Relaxed structures from a DFT study of the etch step *WO2 + *Cl → WO2Cl(g) (the W is an adatom, and takes Cl from the terrace) on W(110) with 5.3 Cl per nm² on its terrace

They can include metastable forms and reference structures, such as a clean host or a free molecule. Learned potentials proposed many of the starting structures, and made any amorphous part.

A slab (Cl6O2W65), relaxed in r2SCAN+rVV10 with the first 32 atoms held:
73
Lattice="10.9511 0 0 -3.6504 10.3248 0 0 0 22.5" pbc="T T F"
W 0.913 1.291 6
W 3.65 1.291 6
W 6.388 1.291 6
W 9.126 1.291 6
W 0 3.872 6
W 2.738 3.872 6
W 5.475 3.872 6
W 8.213 3.872 6
W -0.913 6.453 6
W 1.825 6.453 6
W 4.563 6.453 6
W 7.301 6.453 6
W -1.825 9.034 6
W 0.913 9.034 6
W 3.65 9.034 6
W 6.388 9.034 6
W 0 0 8.235
W 2.738 0 8.235
W 5.476 0 8.235
W 8.213 0 8.235
W -0.913 2.581 8.235
W 1.825 2.581 8.235
W 4.563 2.581 8.235
W 7.301 2.581 8.235
W -1.825 5.162 8.235
W 0.913 5.162 8.235
W 3.65 5.162 8.235
W 6.388 5.162 8.235
W -2.738 7.744 8.235
W 0 7.744 8.235
W 2.738 7.744 8.235
W 5.475 7.744 8.235
W 0.9 1.258 10.42
W 4.59 6.476 10.42
W 3.66 1.289 10.468
W 6.357 1.312 10.478
W 9.133 1.282 10.487
W -0.014 3.87 10.478
W 2.739 3.871 10.463
W 5.48 3.863 10.468
W 8.204 3.864 10.472
W -0.891 6.438 10.494
W 1.822 6.467 10.478
W 7.305 6.45 10.485
W -1.821 9.031 10.485
W 0.917 9.046 10.472
W 3.661 9.03 10.487
W 6.381 9.039 10.496
W 2.731 -0.001 12.64
W 8.169 0.032 12.577
W -0.864 2.569 12.617
W 1.818 2.565 12.568
W 3.664 5.174 12.568
W 6.387 5.169 12.641
W 2.765 7.702 12.618
W 8.211 7.745 12.559
W 7.295 2.626 12.658
W 9.127 5.146 12.728
W 0.016 7.748 12.728
W 1.781 10.315 12.658
W 0.032 0.043 12.771
W 5.446 7.699 12.771
W 4.619 2.541 12.935
W 0.937 5.145 12.868
W 2.733 3.876 14.545
Cl 8.85 3.336 14.617
Cl -1.561 6.912 14.568
Cl 1.63 8.614 14.617
Cl 5.64 9.563 14.585
Cl 1.578 0.029 14.819
O 4.269 2.791 14.841
O 1.177 4.973 14.796
Cl 5.977 6.248 14.819

A slab (Cl6O2W65), relaxed in r2SCAN+rVV10 with the first 32 atoms held:
73
Lattice="10.9511 0 0 -3.6504 10.3248 0 0 0 22.5" pbc="T T F"
W 0.913 1.291 6
W 3.65 1.291 6
W 6.388 1.291 6
W 9.126 1.291 6
W 0 3.872 6
W 2.738 3.872 6
W 5.475 3.872 6
W 8.213 3.872 6
W -0.913 6.453 6
W 1.825 6.453 6
W 4.563 6.453 6
W 7.301 6.453 6
W -1.825 9.034 6
W 0.913 9.034 6
W 3.65 9.034 6
W 6.388 9.034 6
W 0 0 8.235
W 2.738 0 8.235
W 5.476 0 8.235
W 8.213 0 8.235
W -0.913 2.581 8.235
W 1.825 2.581 8.235
W 4.563 2.581 8.235
W 7.301 2.581 8.235
W -1.825 5.162 8.235
W 0.913 5.162 8.235
W 3.65 5.162 8.235
W 6.388 5.162 8.235
W -2.738 7.744 8.235
W 0 7.744 8.235
W 2.738 7.744 8.235
W 5.475 7.744 8.235
W 2.728 3.851 10.396
W 6.403 9.064 10.418
W 0.92 1.288 10.479
W 3.658 1.273 10.499
W 6.395 1.282 10.468
W 9.128 1.295 10.489
W -0.01 3.878 10.472
W 5.48 3.86 10.479
W 8.201 3.88 10.497
W -0.915 6.457 10.467
W 1.813 6.45 10.479
W 4.558 6.454 10.46
W 7.31 6.454 10.47
W -1.824 9.045 10.51
W 0.929 9.019 10.529
W 3.633 9.037 10.475
W 8.193 0.003 12.64
W -0.89 2.61 12.596
W 1.841 2.62 12.618
W 4.546 2.623 12.612
W 3.617 5.125 12.597
W 0.934 5.16 12.597
W 5.485 7.747 12.564
W 8.152 7.745 12.618
W 2.706 0.012 12.66
W 5.56 0 12.712
W 7.298 2.57 12.709
W -1.814 5.187 12.715
W 0.014 7.663 12.71
W 7.27 10.255 12.759
W 6.379 5.173 12.851
W 2.747 7.721 12.918
Cl 0.395 9.406 14.545
Cl 1.429 1.118 14.571
Cl 5.718 1.91 14.646
Cl 8.92 3.378 14.61
W 4.591 6.411 14.551
Cl -1.73 6.884 14.649
O 6.163 5.336 14.788
O 3.077 7.542 14.839
Cl 5.721 10.152 14.792

A slab (Cl6O2W65), relaxed in r2SCAN+rVV10 with the first 32 atoms held:
73
Lattice="10.9511 0 0 -3.6504 10.3248 0 0 0 22.5" pbc="T T F"
W 0.913 1.291 6
W 3.65 1.291 6
W 6.388 1.291 6
W 9.126 1.291 6
W 0 3.872 6
W 2.738 3.872 6
W 5.475 3.872 6
W 8.213 3.872 6
W -0.913 6.453 6
W 1.825 6.453 6
W 4.563 6.453 6
W 7.301 6.453 6
W -1.825 9.034 6
W 0.913 9.034 6
W 3.65 9.034 6
W 6.388 9.034 6
W 0 0 8.235
W 2.738 0 8.235
W 5.476 0 8.235
W 8.213 0 8.235
W -0.913 2.581 8.235
W 1.825 2.581 8.235
W 4.563 2.581 8.235
W 7.301 2.581 8.235
W -1.825 5.162 8.235
W 0.913 5.162 8.235
W 3.65 5.162 8.235
W 6.388 5.162 8.235
W -2.738 7.744 8.235
W 0 7.744 8.235
W 2.738 7.744 8.235
W 5.475 7.744 8.235
W 0.891 1.261 10.422
W 4.584 6.484 10.421
W 3.657 1.275 10.47
W 6.374 1.3 10.48
W 9.117 1.293 10.484
W -0.009 3.879 10.475
W 2.736 3.873 10.456
W 5.493 3.872 10.47
W 8.225 3.87 10.483
W -0.887 6.435 10.526
W 1.816 6.46 10.474
W 7.311 6.456 10.497
W -1.825 9.024 10.497
W 0.918 9.023 10.483
W 3.644 9.042 10.484
W 6.399 9.027 10.454
W 2.718 0.047 12.613
W 1.825 2.569 12.561
W 3.663 5.167 12.561
W 6.338 5.165 12.612
W 8.115 7.812 12.647
W 4.601 10.298 12.568
W 0.049 0.01 12.676
W 5.477 0.01 12.707
W -0.9 2.579 12.661
W 7.291 2.577 12.706
W -1.773 5.079 12.71
W 0.095 7.721 12.707
W 2.743 7.733 12.661
W 5.482 7.695 12.676
W 4.562 2.582 12.843
W 0.929 5.151 12.912
W 2.782 3.84 14.545
Cl -1.573 6.921 14.53
Cl 7.077 0.803 14.57
Cl 7.461 4.285 14.613
Cl 0.271 9.609 14.615
Cl 10.484 1.306 14.775
O 4.337 2.742 14.782
O 1.246 4.928 14.841
Cl 4.085 7.747 14.775

A slab (Cl5W64), relaxed in r2SCAN+rVV10 with the first 32 atoms held:
69
Lattice="10.9511 0 0 -3.6504 10.3248 0 0 0 22.5" pbc="T T F"
W 0.913 1.291 6
W 3.65 1.291 6
W 6.388 1.291 6
W 9.126 1.291 6
W 0 3.872 6
W 2.738 3.872 6
W 5.475 3.872 6
W 8.213 3.872 6
W -0.913 6.453 6
W 1.825 6.453 6
W 4.563 6.453 6
W 7.301 6.453 6
W -1.825 9.034 6
W 0.913 9.034 6
W 3.65 9.034 6
W 6.388 9.034 6
W 0 0 8.235
W 2.738 0 8.235
W 5.476 0 8.235
W 8.213 0 8.235
W -0.913 2.581 8.235
W 1.825 2.581 8.235
W 4.563 2.581 8.235
W 7.301 2.581 8.235
W -1.825 5.162 8.235
W 0.913 5.162 8.235
W 3.65 5.162 8.235
W 6.388 5.162 8.235
W -2.738 7.744 8.235
W 0 7.744 8.235
W 2.738 7.744 8.235
W 5.475 7.744 8.235
W 0.906 1.289 10.471
W 3.65 1.283 10.473
W 6.407 1.289 10.48
W 9.121 1.295 10.508
W -0.005 3.877 10.469
W 2.734 3.87 10.47
W 5.479 3.878 10.464
W 8.225 3.871 10.456
W -0.913 6.447 10.485
W 1.812 6.452 10.472
W 4.56 6.464 10.467
W 7.306 6.454 10.471
W -1.815 9.021 10.486
W 0.914 9.026 10.488
W 3.644 9.046 10.508
W 6.371 9.048 10.49
W 1.845 2.579 12.622
W 4.523 2.619 12.62
W 7.235 2.632 12.625
W -1.803 5.108 12.648
W 0.957 5.149 12.622
W 3.653 5.159 12.621
W 6.356 5.157 12.613
W 5.537 7.69 12.645
W 8.146 7.774 12.645
W -3.583 10.274 12.637
W 5.43 0.044 12.662
W 2.677 0.064 12.658
W -0.922 2.613 12.666
W 0.083 7.71 12.716
W 2.755 7.714 12.666
W 8.178 0.007 12.845
Cl -1.58 6.775 14.547
Cl 9.925 0.94 14.589
Cl 6.761 1.156 14.625
Cl 4.251 8.416 14.616
Cl 0.279 9.504 14.583

A slab (Cl6O2W65), relaxed in r2SCAN+rVV10 with the first 32 atoms held:
73
Lattice="10.9511 0 0 -3.6504 10.3248 0 0 0 22.5" pbc="T T F"
W 0.913 1.291 6
W 3.65 1.291 6
W 6.388 1.291 6
W 9.126 1.291 6
W 0 3.872 6
W 2.738 3.872 6
W 5.475 3.872 6
W 8.213 3.872 6
W -0.913 6.453 6
W 1.825 6.453 6
W 4.563 6.453 6
W 7.301 6.453 6
W -1.825 9.034 6
W 0.913 9.034 6
W 3.65 9.034 6
W 6.388 9.034 6
W 0 0 8.235
W 2.738 0 8.235
W 5.476 0 8.235
W 8.213 0 8.235
W -0.913 2.581 8.235
W 1.825 2.581 8.235
W 4.563 2.581 8.235
W 7.301 2.581 8.235
W -1.825 5.162 8.235
W 0.913 5.162 8.235
W 3.65 5.162 8.235
W 6.388 5.162 8.235
W -2.738 7.744 8.235
W 0 7.744 8.235
W 2.738 7.744 8.235
W 5.475 7.744 8.235
W 2.74 3.858 10.444
W 0.898 1.289 10.474
W 3.656 1.272 10.474
W 6.364 1.304 10.492
W 9.127 1.28 10.473
W 0 3.876 10.471
W 5.464 3.883 10.489
W 8.203 3.9 10.469
W -0.916 6.453 10.465
W 1.837 6.453 10.476
W 4.583 6.461 10.452
W 7.31 6.46 10.477
W -1.842 9.036 10.489
W 0.902 9.029 10.479
W 3.632 9.043 10.485
W 6.38 9.04 10.483
W 2.754 0.002 12.633
W 8.234 0.01 12.638
W 1.815 2.566 12.593
W 7.286 2.594 12.604
W 10.007 2.603 12.628
W 0.911 5.121 12.643
W -2.655 7.708 12.643
W -0.031 7.784 12.642
W 5.424 7.797 12.618
W 5.421 0.004 12.742
W 3.623 5.164 12.654
W 9.098 5.208 12.652
W 2.799 7.709 12.651
W 10.899 0.064 12.757
W 4.492 2.578 12.77
W 6.417 5.151 12.769
Cl 7.001 0.965 14.547
Cl 1.55 0.949 14.589
Cl -0.604 4.292 14.589
Cl 1.487 8.498 14.579
Cl 6.946 8.512 14.551
O 4.551 2.709 14.814
O 6.304 5.088 14.81
W 4.581 4.52 14.907
Cl 3.309 5.509 16.508

A slab (Cl6O2W65), relaxed in r2SCAN+rVV10 with the first 32 atoms held:
73
Lattice="10.9511 0 0 -3.6504 10.3248 0 0 0 22.5" pbc="T T F"
W 0.913 1.291 6
W 3.65 1.291 6
W 6.388 1.291 6
W 9.126 1.291 6
W 0 3.872 6
W 2.738 3.872 6
W 5.475 3.872 6
W 8.213 3.872 6
W -0.913 6.453 6
W 1.825 6.453 6
W 4.563 6.453 6
W 7.301 6.453 6
W -1.825 9.034 6
W 0.913 9.034 6
W 3.65 9.034 6
W 6.388 9.034 6
W 0 0 8.235
W 2.738 0 8.235
W 5.476 0 8.235
W 8.213 0 8.235
W -0.913 2.581 8.235
W 1.825 2.581 8.235
W 4.563 2.581 8.235
W 7.301 2.581 8.235
W -1.825 5.162 8.235
W 0.913 5.162 8.235
W 3.65 5.162 8.235
W 6.388 5.162 8.235
W -2.738 7.744 8.235
W 0 7.744 8.235
W 2.738 7.744 8.235
W 5.475 7.744 8.235
W 2.737 3.856 10.449
W 4.579 6.46 10.449
W 0.907 1.29 10.474
W 3.653 1.275 10.475
W 6.363 1.308 10.484
W 9.129 1.291 10.48
W -0.005 3.875 10.465
W 5.462 3.884 10.494
W 8.187 3.901 10.454
W -0.919 6.456 10.469
W 1.823 6.452 10.495
W 7.306 6.458 10.469
W -1.834 9.038 10.495
W 0.904 9.031 10.488
W 3.64 9.044 10.482
W 6.378 9.043 10.48
W 8.231 0.026 12.642
W 1.756 2.599 12.615
W 7.295 2.594 12.613
W 9.986 2.603 12.583
W 9.111 5.197 12.636
W -2.705 7.734 12.628
W 2.807 7.722 12.643
W 5.427 7.803 12.621
W -0.889 10.311 12.634
W 5.432 0.04 12.705
W 0.932 5.097 12.65
W 3.636 5.177 12.654
W -0.075 7.764 12.711
W 10.894 0.038 12.755
W 4.496 2.578 12.765
W 6.421 5.175 12.768
Cl 1.557 0.947 14.566
Cl 7.048 0.976 14.583
Cl -0.344 5.855 14.616
Cl 6.936 8.511 14.573
Cl 1.554 8.566 14.562
O 4.559 2.704 14.805
O 6.302 5.095 14.805
W 4.583 4.516 14.905
Cl 3.266 5.439 16.509

A slab (Cl6O2W65), relaxed in r2SCAN+rVV10 with the first 32 atoms held:
73
Lattice="10.9511 0 0 -3.6504 10.3248 0 0 0 22.5" pbc="T T F"
W 0.913 1.291 6
W 3.65 1.291 6
W 6.388 1.291 6
W 9.126 1.291 6
W 0 3.872 6
W 2.738 3.872 6
W 5.475 3.872 6
W 8.213 3.872 6
W -0.913 6.453 6
W 1.825 6.453 6
W 4.563 6.453 6
W 7.301 6.453 6
W -1.825 9.034 6
W 0.913 9.034 6
W 3.65 9.034 6
W 6.388 9.034 6
W 0 0 8.235
W 2.738 0 8.235
W 5.476 0 8.235
W 8.213 0 8.235
W -0.913 2.581 8.235
W 1.825 2.581 8.235
W 4.563 2.581 8.235
W 7.301 2.581 8.235
W -1.825 5.162 8.235
W 0.913 5.162 8.235
W 3.65 5.162 8.235
W 6.388 5.162 8.235
W -2.738 7.744 8.235
W 0 7.744 8.235
W 2.738 7.744 8.235
W 5.475 7.744 8.235
W 0.909 1.284 10.487
W 3.636 1.287 10.469
W 6.359 1.292 10.453
W 9.124 1.293 10.495
W 0.01 3.866 10.482
W 2.765 3.852 10.486
W 5.488 3.861 10.5
W 8.21 3.893 10.452
W 4.594 6.442 10.45
W -0.909 6.454 10.478
W 1.823 6.456 10.482
W 7.301 6.463 10.471
W -1.823 9.027 10.484
W 0.918 9.027 10.468
W 3.652 9.031 10.473
W 6.391 9.028 10.469
W 2.73 0.007 12.598
W 8.168 0.021 12.621
W 9.989 2.644 12.646
W -1.751 5.147 12.628
W 0.908 5.165 12.621
W 3.66 5.168 12.612
W 2.795 7.69 12.602
W -2.737 7.789 12.635
W 5.508 7.759 12.641
W 1.803 10.29 12.626
W 1.866 2.555 12.712
W 7.314 2.579 12.661
W 0.02 7.743 12.734
W -3.618 10.276 12.722
W 4.581 2.472 12.821
W 6.375 5.217 12.765
Cl 0.264 1.742 14.567
Cl 2.223 4.41 14.576
Cl -1.587 6.823 14.593
Cl 1.637 8.608 14.59
Cl 5.611 9.377 14.618
O 4.7 2.663 14.839
O 6.374 5.1 14.802
W 6.405 3.287 14.915
Cl 7.73 2.369 16.514
